Relaxed structures from a DFT study of a Si dangling bond (backed by two Si and one O) near the interface of SiO2 on Si(001)

They can include metastable forms and reference structures, such as a clean host or a free molecule. Learned potentials proposed many of the starting structures, and made any amorphous part.

A reaction's end (H6O86Si166, charge +1, net moment 1 μB), relaxed in HSE06:
258
Lattice="12.1738 0 0 0 12.1738 0 -0.3008 0.1299 29.8115" pbc="T T T"
O 0.969 8.329 0.04
O 5.981 6.08 0.135
Si 9.377 11.263 0.126
O 3.825 1.382 0.262
Si 2.464 8.954 0.409
O 10.432 10.108 0.511
Si 2.272 0.931 0.56
Si 4.489 5.561 0.638
Si 11.726 7.682 0.649
Si 7.133 10.575 0.647
Si 5.306 1.92 0.715
Si 7.469 6.627 0.688
Si 11.908 3.915 0.762
Si 9.561 3.295 0.924
O 9.879 0.321 1.029
Si 2.331 10.985 1.71
Si 3.524 7.345 1.841
Si 6.125 0.078 1.95
Si 10.912 9.439 1.946
Si 1.118 2.441 1.976
Si 12.105 5.875 2.013
Si 7.21 8.598 1.952
Si 4.826 3.744 2.081
Si 8.418 4.978 2.06
Si 9.664 1.4 2.238
Si 0.524 10.415 3.181
Si 4.183 11.56 3.161
Si 2.928 3.144 3.326
Si 1.772 6.646 3.272
Si 5.331 8.014 3.251
Si 9.044 9.093 3.348
Si 6.645 4.288 3.424
Si 10.251 5.56 3.407
Si 7.81 0.688 3.455
Si 11.585 1.783 3.466
Si 3.554 1.222 4.576
Si 1.133 8.552 4.564
Si 4.758 9.805 4.646
Si 10.879 3.68 4.71
Si 2.366 4.918 4.738
Si 5.993 6.183 4.656
Si 8.448 10.961 4.689
Si -0.044 12.109 4.739
Si 7.208 2.484 4.803
Si 9.654 7.347 4.781
Si 1.784 0.611 6.025
Si 5.335 1.838 6.031
Si 4.205 5.53 6.048
Si 11.527 7.974 6.031
Si 2.936 9.159 5.986
Si 6.599 10.37 6.022
Si 9.067 3.076 6.089
Si 0.523 4.309 6.057
Si 7.801 6.738 6.07
Si 10.265 11.559 6.059
Si 9.67 1.232 7.407
Si 1.144 2.455 7.375
Si 4.777 3.677 7.392
Si 8.429 4.906 7.422
Si -0.073 6.138 7.401
Si 3.568 7.355 7.388
Si 7.205 8.562 7.42
Si 10.882 9.758 7.428
Si 2.362 10.969 7.391
Si 5.989 12.198 7.387
Si 7.822 0.641 8.737
Si 11.494 1.861 8.746
Si 2.957 3.078 8.743
Si 6.601 4.273 8.761
Si 10.271 5.523 8.752
Si 1.755 6.726 8.751
Si 5.39 7.938 8.773
Si 9.043 9.147 8.775
Si 0.531 10.399 8.762
Si 4.173 11.578 8.751
Si -0.075 0.058 10.116
Si 3.562 1.248 10.095
Si 7.232 2.461 10.116
Si 10.896 3.694 10.107
Si 2.37 4.898 10.111
Si 5.985 6.092 10.133
Si 9.634 7.306 10.133
Si 1.123 8.55 10.089
Si 4.784 9.768 10.116
Si 8.436 11.001 10.099
Si 5.39 1.849 11.444
Si 2.945 9.138 11.438
Si 1.742 0.665 11.479
Si 9.061 3.104 11.462
Si 0.567 4.275 11.469
Si 4.169 5.492 11.515
Si 7.815 6.677 11.505
Si 11.477 7.927 11.451
Si 6.608 10.401 11.457
Si 10.255 11.633 11.451
Si 9.678 1.3 12.817
Si 4.802 3.638 12.846
Si -0.037 6.102 12.797
Si 3.529 7.344 12.84
Si 7.183 8.55 12.772
Si 10.83 9.77 12.751
Si 2.33 10.963 12.758
Si 5.996 12.228 12.822
Si 1.185 2.485 12.889
Si 8.441 4.862 12.912
Si 8.986 9.205 14.102
Si 0.494 10.325 14.079
Si 4.136 11.556 14.117
Si 7.825 0.754 14.155
Si 11.492 1.905 14.204
Si 10.356 5.507 14.176
Si 1.735 6.692 14.239
Si 5.371 7.979 14.153
Si 3.048 3.012 14.283
Si 6.575 4.223 14.274
Si 9.716 7.405 15.404
Si 8.367 11.068 15.42
Si -0.104 12.153 15.405
Si 5.972 6.164 15.474
Si 1.05 8.542 15.537
Si 4.771 9.787 15.524
Si 3.59 1.098 15.616
Si 10.922 3.713 15.629
Si 2.502 4.894 15.594
Si 7.14 2.391 15.745
Si 7.942 6.6 16.635
Si 10.278 11.434 16.71
Si 1.773 0.099 16.794
Si 2.832 9.35 16.804
Si 6.435 10.931 16.757
Si 8.883 3.56 16.877
Si 0.683 4.32 16.925
Si 11.246 8.455 16.869
Si 5.529 1.042 16.995
Si 4.308 5.571 17.005
O 8.291 5.072 17.094
O 10.738 9.952 17.224
O 2.322 10.816 17.295
O 0.399 5.77 17.601
H 4.796 4.339 17.69
H 10.035 0.137 17.884
O 7.85 7.639 17.883
O 3.081 8.414 18.133
O 6.877 10.159 18.145
O 1.264 0.759 18.187
O 1.053 3.335 18.168
O 9.21 3.114 18.415
O 11.333 7.831 18.369
Si 4.153 7.297 18.645
Si 11.7 6.339 18.834
Si 7.032 8.684 18.797
O 5.546 8.071 18.936
Si 1.584 2.084 19.037
O 10.364 5.46 18.971
Si 4.598 1.325 19.211
O 3.195 2.178 19.226
Si 9.662 4.147 19.59
O 4.305 12.009 19.812
O 3.728 6.72 20.121
O 5.627 2.105 20.185
O 0.396 6.336 20.17
O 7.835 8.833 20.182
O 0.779 1.973 20.434
O 8.404 4.643 20.44
O 10.758 3.401 20.47
H 2.12 11.003 20.619
O 6.08 5.736 20.797
O 10.586 0.869 21.136
O 7.998 1.463 21.092
H 2.408 7.953 21.073
O 8.715 11.146 21.133
Si 3.453 11.388 21.074
Si 11.532 2.191 21.173
Si 4.708 6.357 21.385
Si 6.547 2.02 21.513
Si 7.268 4.923 21.527
Si 8.118 9.697 21.522
Si 9.111 0.437 21.659
Si 0.533 6.959 21.65
O 1.704 8.062 21.716
O 4.206 10.104 21.702
O 6.714 3.515 22.099
O 11.321 7.662 22.055
O 3.349 0.357 22.217
O 5.043 7.699 22.203
O 4.007 5.232 22.301
O 6.718 9.805 22.304
O 9.188 9.022 22.5
O 5.857 1.081 22.645
O 0.796 5.699 22.627
Si 5.234 9.254 22.596
O 11.771 2.654 22.702
O 7.77 5.817 22.777
Si 4.334 1.142 23.22
O 3.896 2.688 23.178
O 9.969 4.572 23.202
Si 10.382 8.236 23.218
O 9.04 0.53 23.274
Si 3.879 4.238 23.57
Si 11.006 3.512 23.84
Si 8.955 5.643 23.863
O 9.729 7.036 24.092
Si 1.083 5.317 24.159
O 11.264 9.15 24.227
O 4.998 9.42 24.197
O 2.463 4.519 24.276
O 11.302 0.243 24.482
Si 9.854 0.939 24.598
O 4.241 0.463 24.694
O 10.109 2.525 24.745
O -0.079 4.327 24.71
O 5.045 4.527 24.66
O 1.147 6.669 25.023
O 1.697 12.002 24.979
O 4.804 7.057 25.163
O 8.406 5.11 25.278
Si 5.435 8.51 25.467
O 7.058 8.503 25.635
Si 0.223 12.154 25.623
Si 11.178 9.372 25.836
Si 3.086 12.284 25.771
O 9.066 0.459 25.903
Si 4.949 5.611 25.856
O 9.591 9.416 26.121
O -0.244 10.742 26.301
Si 1.125 7.374 26.47
O 2.26 8.524 26.513
O 0.319 1.303 26.598
O 11.871 8.13 26.63
Si 8.076 9.269 26.639
O 2.912 1.396 26.749
Si 7.757 5.071 26.746
O 6.285 5.724 26.744
O 3.302 11.013 26.741
O 3.69 5.219 26.77
O 7.473 10.759 26.838
O 4.811 8.99 26.887
O 7.474 3.554 27.205
Si 8.295 12.103 27.194
Si 3.316 9.487 27.258
Si 1.561 1.927 27.471
O 1.75 3.547 27.638
O 1.399 6.204 27.578
O 7.291 1.04 27.782
Si 2.485 5.003 27.807
O 8.725 5.881 27.77
O 8.171 8.478 28.045
Si 7.297 2.519 28.42
O 9.337 11.737 28.377
Si 8.738 7.154 28.797
O 1.286 1.223 28.909
O 3.008 9.392 28.852
H -0.162 4.278 29.167
H 6.036 10.489 29.224
O 5.904 2.599 29.263
O 3.167 5.174 29.275
O 10.262 7.42 29.349
O 8.558 2.817 29.38

A reaction's end (H6O86Si166, charge +1, net moment 1 μB), relaxed in HSE06:
258
Lattice="12.1738 0 0 0 12.1738 0 -0.3008 0.1299 29.8115" pbc="T T T"
O 0.971 8.33 0.034
O 5.983 6.081 0.131
Si 9.372 11.263 0.13
O 3.822 1.377 0.254
Si 2.465 8.955 0.418
O 10.433 10.112 0.51
Si 2.27 0.924 0.565
Si 4.493 5.56 0.645
Si 5.301 1.917 0.718
Si 7.469 6.625 0.691
Si 11.729 7.684 0.652
Si 7.131 10.571 0.652
Si 11.911 3.912 0.765
Si 9.566 3.295 0.924
O 9.873 0.324 1.028
Si 2.33 10.983 1.702
Si 3.524 7.344 1.834
Si 6.122 0.078 1.947
Si 10.915 9.438 1.943
Si 1.121 2.436 1.971
Si 12.106 5.876 2.004
Si 7.211 8.595 1.952
Si 4.827 3.741 2.076
Si 8.42 4.976 2.059
Si 9.664 1.402 2.238
Si 0.524 10.418 3.181
Si 4.181 11.56 3.161
Si 2.927 3.146 3.326
Si 1.773 6.644 3.27
Si 5.33 8.013 3.25
Si 9.046 9.095 3.347
Si 6.645 4.288 3.421
Si 10.254 5.561 3.404
Si 7.809 0.69 3.453
Si 11.588 1.782 3.463
Si 3.551 1.224 4.569
Si 5.995 6.183 4.648
Si 1.132 8.55 4.553
Si 4.756 9.805 4.639
Si 10.881 3.681 4.699
Si 2.37 4.921 4.731
Si 8.446 10.962 4.681
Si -0.044 12.109 4.735
Si 7.206 2.486 4.798
Si 9.657 7.348 4.774
Si 1.786 0.612 6.021
Si 5.334 1.838 6.026
Si 0.524 4.309 6.049
Si 4.206 5.532 6.044
Si 11.529 7.974 6.026
Si 2.934 9.157 5.98
Si 6.597 10.369 6.017
Si 9.068 3.077 6.081
Si 7.802 6.738 6.063
Si 10.264 11.557 6.054
Si 9.67 1.232 7.396
Si 1.144 2.457 7.365
Si 4.779 3.681 7.384
Si 8.431 4.906 7.413
Si -0.071 6.137 7.392
Si 3.569 7.355 7.381
Si 7.206 8.561 7.411
Si 10.882 9.757 7.421
Si 2.361 10.967 7.382
Si 5.986 12.197 7.378
Si 7.822 0.641 8.727
Si 11.494 1.861 8.736
Si 2.956 3.081 8.734
Si 10.271 5.524 8.744
Si 1.754 6.725 8.746
Si 4.174 11.575 8.746
Si 6.604 4.278 8.758
Si 5.39 7.938 8.766
Si 9.044 9.143 8.769
Si 0.533 10.396 8.755
Si -0.075 0.057 10.106
Si 3.556 1.247 10.083
Si 7.23 2.459 10.104
Si 10.897 3.694 10.097
Si 2.373 4.897 10.106
Si 5.99 6.099 10.133
Si 9.636 7.304 10.13
Si 1.124 8.55 10.085
Si 4.786 9.766 10.11
Si 8.434 10.998 10.088
Si 5.383 1.855 11.431
Si 9.058 3.108 11.449
Si 11.48 7.918 11.445
Si 2.95 9.133 11.432
Si 6.614 10.398 11.449
Si 10.256 11.63 11.438
Si 1.74 0.665 11.472
Si 0.566 4.275 11.461
Si 4.171 5.492 11.509
Si 7.82 6.682 11.511
Si 10.841 9.772 12.74
Si 2.337 10.964 12.747
Si 9.68 1.301 12.799
Si 4.802 3.639 12.843
Si -0.032 6.098 12.798
Si 3.535 7.343 12.838
Si 7.187 8.562 12.79
Si 5.979 12.223 12.798
Si 1.186 2.484 12.885
Si 8.437 4.856 12.911
Si 7.806 0.798 14.119
Si 9.035 9.17 14.112
Si 0.512 10.283 14.061
Si 4.137 11.554 14.114
Si 11.476 1.929 14.198
Si 10.355 5.489 14.161
Si 1.745 6.679 14.231
Si 5.372 7.969 14.156
Si 3.045 3.019 14.282
Si 6.57 4.222 14.277
Si 8.173 11.028 15.298
Si -0.007 12.172 15.333
Si 9.707 7.357 15.422
Si 5.965 6.158 15.487
Si 1.058 8.519 15.541
Si 4.729 9.767 15.52
Si 3.616 1.109 15.606
Si 10.921 3.719 15.645
Si 2.503 4.893 15.604
Si 7.14 2.393 15.756
H 9.045 11.668 16.546
Si 7.924 6.582 16.651
Si 1.823 0.116 16.787
Si 11.259 8.389 16.841
Si 2.813 9.345 16.817
Si 6.347 10.921 16.772
Si 8.885 3.555 16.89
Si 0.683 4.331 16.933
Si 10.61 11.492 16.93
Si 5.527 1.051 17.01
Si 4.301 5.574 17.018
O 8.275 5.057 17.121
O 10.696 9.908 17.137
O 2.308 10.818 17.305
O 0.389 5.785 17.601
H 4.791 4.346 17.711
O 7.849 7.628 17.895
O 3.066 8.417 18.148
O 6.906 10.158 18.118
O 1.25 0.781 18.154
O 1.048 3.355 18.186
O 9.229 3.104 18.422
O 11.332 7.843 18.371
Si 4.148 7.305 18.652
Si 11.698 6.346 18.846
Si 7.033 8.684 18.796
O 5.537 8.097 18.925
Si 1.577 2.091 19.037
O 10.363 5.466 18.976
Si 4.593 1.323 19.224
O 3.187 2.17 19.222
Si 9.669 4.147 19.597
O 4.3 12.002 19.811
O 3.735 6.727 20.129
O 5.619 2.104 20.194
O 0.399 6.346 20.174
O 7.833 8.847 20.179
O 0.774 1.957 20.429
O 8.405 4.635 20.439
O 10.773 3.411 20.473
H 2.118 11.002 20.628
O 6.086 5.738 20.795
O 10.58 0.875 21.125
O 7.992 1.459 21.09
H 2.417 7.954 21.093
O 8.723 11.147 21.129
Si 3.451 11.386 21.083
Si 11.531 2.192 21.178
Si 4.717 6.358 21.392
Si 6.545 2.02 21.521
Si 7.271 4.922 21.53
Si 8.118 9.703 21.526
Si 9.109 0.44 21.663
Si 0.533 6.967 21.66
O 1.7 8.075 21.72
O 4.203 10.1 21.705
O 6.715 3.515 22.1
O 11.318 7.669 22.054
O 3.351 0.361 22.216
O 5.057 7.702 22.203
O 4.014 5.233 22.302
O 6.716 9.818 22.3
O 9.185 9.02 22.499
O 0.795 5.705 22.63
Si 5.236 9.257 22.604
O 5.857 1.078 22.65
O 11.772 2.652 22.704
O 7.774 5.817 22.776
Si 4.334 1.143 23.228
O 3.9 2.69 23.174
O 9.969 4.569 23.203
Si 10.38 8.238 23.223
O 9.043 0.533 23.274
Si 3.882 4.239 23.574
Si 11.006 3.512 23.845
Si 8.955 5.64 23.869
O 9.73 7.033 24.091
Si 1.084 5.32 24.164
O 11.262 9.153 24.228
O 5.001 9.422 24.2
O 2.462 4.517 24.269
O 11.305 0.244 24.481
Si 9.856 0.937 24.604
O 4.239 0.462 24.697
O 10.109 2.524 24.747
O -0.079 4.329 24.71
O 5.047 4.529 24.662
O 1.149 6.672 25.025
O 1.698 11.999 24.98
O 4.805 7.057 25.158
O 8.403 5.108 25.279
Si 5.437 8.509 25.473
O 7.059 8.503 25.633
Si 0.224 12.155 25.626
Si 11.176 9.373 25.84
Si 3.085 12.281 25.778
O 9.066 0.454 25.903
Si 4.948 5.614 25.86
O 9.589 9.416 26.118
O -0.246 10.743 26.301
Si 1.127 7.374 26.476
O 2.262 8.523 26.514
O 0.32 1.305 26.595
O 11.871 8.13 26.628
Si 8.075 9.27 26.643
O 6.285 5.731 26.743
O 3.305 11.009 26.74
O 2.911 1.395 26.75
Si 7.757 5.074 26.753
O 3.685 5.222 26.765
O 7.47 10.76 26.834
O 4.812 8.987 26.89
O 7.469 3.557 27.208
Si 8.291 12.104 27.198
Si 3.317 9.485 27.267
Si 1.562 1.926 27.479
O 1.753 3.546 27.636
O 1.398 6.201 27.578
O 7.289 1.045 27.774
Si 2.487 5.002 27.813
O 8.727 5.887 27.767
O 8.17 8.478 28.046
Si 7.294 2.521 28.424
O 9.332 11.736 28.378
Si 8.74 7.157 28.803
O 1.283 1.218 28.91
O 3.01 9.391 28.856
H -0.164 4.274 29.167
H 6.037 10.485 29.226
O 5.901 2.597 29.263
O 3.172 5.172 29.274
O 10.264 7.425 29.347
O 8.559 2.817 29.378
